Relaxed structures from a DFT study of Sb on As's site at the coherent twin boundary on (111) in InAs (F-43m)

They can include metastable forms and reference structures, such as a clean host or a free molecule. Learned potentials proposed many of the starting structures, and made any amorphous part.

A guest at one site (As119In120Sb), relaxed in r2SCAN:
240
Lattice="12.9594 -7.4821 0 0 14.9643 0 0 0 35.287" pbc="T T T"
As 6.48 -3.742 2.634
As 10.8 -3.742 2.635
As 0.001 -0.001 2.634
As 4.321 -0.001 2.635
As 8.64 -0.001 2.63
As 2.161 3.74 2.635
As 6.481 3.741 2.634
As 10.801 3.74 2.635
As 0.001 7.481 2.634
As 4.321 7.481 2.63
As 8.641 7.481 2.635
As 2.161 11.222 2.635
In 8.64 -4.988 3.513
In 2.161 -1.247 3.514
In 6.482 -1.247 3.511
In 10.799 -1.247 3.511
In 0.001 2.493 3.514
In 4.322 2.494 3.513
In 8.641 2.492 3.511
In 2.163 6.235 3.511
In 6.48 6.236 3.511
In 10.801 6.235 3.514
In 0.001 9.975 3.513
In 4.321 9.974 3.511
As 8.639 -4.988 6.156
As 2.162 -1.248 6.157
As 6.484 -1.246 6.154
As 10.797 -1.245 6.154
As 0.001 2.494 6.157
As 4.322 2.494 6.156
As 8.64 2.49 6.154
As 2.164 6.237 6.154
As 6.477 6.236 6.154
As 10.8 6.234 6.157
As 0.001 9.974 6.156
As 4.321 9.972 6.154
In 10.799 -6.234 7.04
In 4.326 -2.497 7.031
In 8.641 -2.494 7.044
In 2.163 1.248 7.04
In 6.481 1.246 7.044
In 10.801 1.247 7.044
In 0.001 4.993 7.031
In 4.321 4.988 7.044
In 8.636 4.985 7.031
In 2.161 8.729 7.044
In 6.481 8.729 7.044
In 0.001 12.468 7.04
As 10.8 -6.235 9.693
As 4.333 -2.502 9.681
As 8.642 -2.494 9.698
As 2.16 1.247 9.693
As 6.479 1.245 9.698
As 10.799 1.249 9.698
As 0 5.003 9.681
As 4.318 4.988 9.698
As 8.627 4.981 9.682
As 2.161 8.731 9.698
As 6.481 8.727 9.698
As 0 12.47 9.693
In 8.641 -4.989 10.576
In 2.175 -1.256 10.552
In 6.481 -1.249 10.578
In 10.8 -1.245 10.578
In 0 2.512 10.552
In 4.318 2.493 10.576
In 8.637 2.493 10.578
In 2.159 6.237 10.578
In 6.478 6.233 10.578
In 10.784 6.226 10.552
In 0 9.977 10.576
In 4.322 9.975 10.578
As 8.637 -4.986 13.222
As 2.181 -1.259 13.19
As 6.479 -1.247 13.223
As 10.8 -1.247 13.223
As 0 2.519 13.19
As 4.323 2.496 13.222
As 8.64 2.496 13.223
As 2.159 6.235 13.223
As 6.481 6.236 13.223
As 10.778 6.223 13.189
As 0 9.973 13.222
As 4.319 9.978 13.223
In -0.001 0 13.967
In 6.477 -3.739 14.108
In 10.795 -3.743 14.105
In 4.32 0.005 14.105
In 8.639 0 14.1
In 2.163 3.74 14.105
In 6.482 3.743 14.108
In 10.803 3.739 14.105
In 0 7.48 14.108
In 4.319 7.482 14.1
In 8.639 7.487 14.105
In 2.156 11.221 14.105
As 8.64 0.001 16.746
As 4.319 7.483 16.746
As 6.473 -3.737 16.753
As 10.779 -3.707 16.753
Sb 0 0.001 16.752
As 4.358 0.002 16.753
As 6.486 3.746 16.753
As 10.781 3.708 16.753
As 2.18 3.775 16.753
As 0 7.476 16.753
As 8.601 7.485 16.753
As 2.178 11.19 16.753
In 4.315 -2.491 17.641
In 8.62 -2.478 17.638
In 10.794 1.224 17.638
In 6.502 1.256 17.638
In -0.001 4.984 17.641
In 4.337 5.005 17.638
In 8.642 4.991 17.641
In 2.164 8.706 17.638
In 6.456 8.738 17.638
In 10.69 -6.171 17.683
In 2.269 1.311 17.683
In -0.001 12.344 17.683
As 10.778 -6.222 20.318
As 4.321 -2.494 20.285
As 8.634 -2.492 20.285
As 10.8 1.243 20.285
As 2.18 1.26 20.318
As 6.482 1.252 20.285
As -0.001 4.991 20.285
As 4.324 4.99 20.285
As 8.638 4.988 20.285
As 2.158 8.725 20.285
As 6.476 8.734 20.285
As -0.001 12.446 20.318
In 8.621 -4.977 21.191
In 2.162 -1.248 21.164
In 6.478 -1.242 21.167
In 10.795 -1.249 21.167
In -0.001 2.499 21.165
In 4.336 2.505 21.191
In 8.643 2.493 21.167
In 2.163 6.233 21.167
In 6.479 6.241 21.167
In 10.795 6.234 21.165
In -0.001 9.957 21.192
In 4.315 9.975 21.167
As 8.631 -4.983 23.829
As 2.159 -1.247 23.81
As 6.478 -1.245 23.811
As 10.798 -1.248 23.811
As -0.001 2.495 23.81
As 4.328 2.499 23.829
As 8.641 2.495 23.811
As 2.16 6.234 23.811
As 6.48 6.237 23.811
As 10.799 6.236 23.81
As -0.001 9.967 23.829
As 4.317 9.977 23.811
In 6.471 -3.736 24.705
In 10.799 -3.741 24.699
In -0.001 0 24.696
In 4.318 0 24.699
In 8.639 0 24.698
In 2.159 3.741 24.699
In 6.487 3.746 24.705
In 10.799 3.742 24.699
In -0.001 7.473 24.706
In 4.319 7.482 24.698
In 8.639 7.482 24.699
In 2.159 11.224 24.699
As 0 0 27.35
As 6.477 -3.739 27.357
As 10.8 -3.741 27.352
As 4.319 0 27.352
As 8.64 0 27.351
As 2.16 3.741 27.352
As 6.483 3.743 27.357
As 10.8 3.742 27.352
As 0 7.479 27.357
As 4.32 7.482 27.351
As 8.64 7.482 27.352
As 2.16 11.224 27.352
In 8.639 -4.987 28.229
In 2.16 -1.246 28.231
In 6.48 -1.245 28.233
In 10.798 -1.248 28.233
In 0 2.494 28.231
In 4.321 2.495 28.229
In 8.642 2.494 28.233
In 2.162 6.234 28.233
In 6.481 6.237 28.233
In 10.801 6.236 28.231
In 0 9.976 28.229
In 4.318 9.976 28.233
As 8.64 -4.989 30.873
As 2.16 -1.247 30.874
As 6.48 -1.247 30.876
As 10.799 -1.248 30.876
As 0 2.493 30.874
As 4.32 2.494 30.873
As 8.64 2.493 30.876
As 2.161 6.234 30.876
As 6.48 6.235 30.876
As 10.8 6.235 30.874
As 0 9.976 30.873
As 4.319 9.975 30.876
In 10.8 -6.235 31.753
In 4.32 -2.494 31.753
In 8.64 -2.495 31.754
In 2.161 1.247 31.753
In 6.48 1.247 31.754
In 10.801 1.247 31.754
In 0.001 4.987 31.753
In 4.321 4.987 31.754
In 8.641 4.988 31.753
In 2.16 8.729 31.754
In 6.481 8.73 31.753
In 0.001 12.469 31.753
As 10.8 -6.236 34.397
As 4.32 -2.495 34.397
As 8.64 -2.496 34.397
As 2.161 1.246 34.397
As 6.48 1.247 34.397
As 10.801 1.247 34.397
As 0.001 4.987 34.397
As 4.321 4.986 34.397
As 8.641 4.987 34.397
As 2.16 8.729 34.397
As 6.481 8.729 34.397
As 0.001 12.469 34.397
In 6.48 -3.741 35.277
In 10.801 -3.742 35.277
In 0.001 -0.001 35.277
In 4.321 -0.001 35.277
In 8.641 -0.001 35.273
In 2.161 3.74 35.277
In 6.481 3.741 35.277
In 10.801 3.741 35.277
In 0.001 7.481 35.277
In 4.321 7.481 35.273
In 8.641 7.482 35.277
In 2.161 11.223 35.277
